Relaxed structures from a DFT study of the aqueous cleavage of the Ge-Si bond of GeH2(SiH3)-SiH3 (a cluster model of SiGe) by H2F3⁻; 3 further explicit waters

They can include metastable forms and fragments. Learned potentials proposed many of the starting structures.

The reactants' complex (3 F, 1 Ge, 16 H, 3 O and 2 Si atoms, charge -1, singlet), relaxed in B3LYP-D4 in a continuum of water:
25
pbc="F F F"
Si 1.528 2.66 0.927
Ge -0.583 2 0.021
Si -0.441 1.692 -2.345
F -0.906 -3.812 -2.598
F -1.424 -1.547 2.776
F -2.513 -2.028 0.829
O -0.955 -1.786 -1.286
O 1.507 -1.245 -0.298
O 1.108 -0.854 2.37
H 1.481 2.745 2.41
H 1.906 3.996 0.392
H 2.585 1.689 0.54
H -1.081 0.715 0.709
H -1.618 3.111 0.315
H 0.655 0.751 -2.689
H -1.715 1.172 -2.905
H -0.148 3 -2.99
H -0.924 -2.963 -2.032
H -1.971 -1.784 1.808
H -0.053 -1.562 -0.933
H -1.544 -1.871 -0.492
H 1.887 -0.429 -0.657
H 1.399 -1.076 0.673
H 1.649 -1.458 2.901
H 0.172 -1.118 2.552

The products' complex (3 F, 1 Ge, 16 H, 3 O and 2 Si atoms, charge -1, singlet), relaxed in B3LYP-D4 in a continuum of water:
25
pbc="F F F"
Si -0.415 1.711 0.392
Ge 0.304 1.352 -1.857
Si 3.681 0.463 0.345
F 1.197 2.983 -2.152
F -3.833 -1.04 0.954
F -3.415 -0.631 -1.253
O -1.649 -1.676 2.313
O -0.787 -0.77 -1.668
O 0.166 -2.327 0.371
H -1.894 1.618 0.466
H 0.178 0.688 1.286
H 0.009 3.058 0.855
H -0.698 1.493 -3.01
H 1.509 0.44 -2.127
H 4.357 0.369 -0.971
H 2.788 -0.706 0.529
H 4.699 0.478 1.426
H -3.63 -0.831 -0.156
H -0.436 -1.344 -0.941
H -1.345 -0.865 2.748
H -2.47 -1.411 1.826
H 2.881 1.71 0.405
H -1.763 -0.716 -1.521
H 1.02 -1.951 0.633
H -0.454 -2.094 1.109
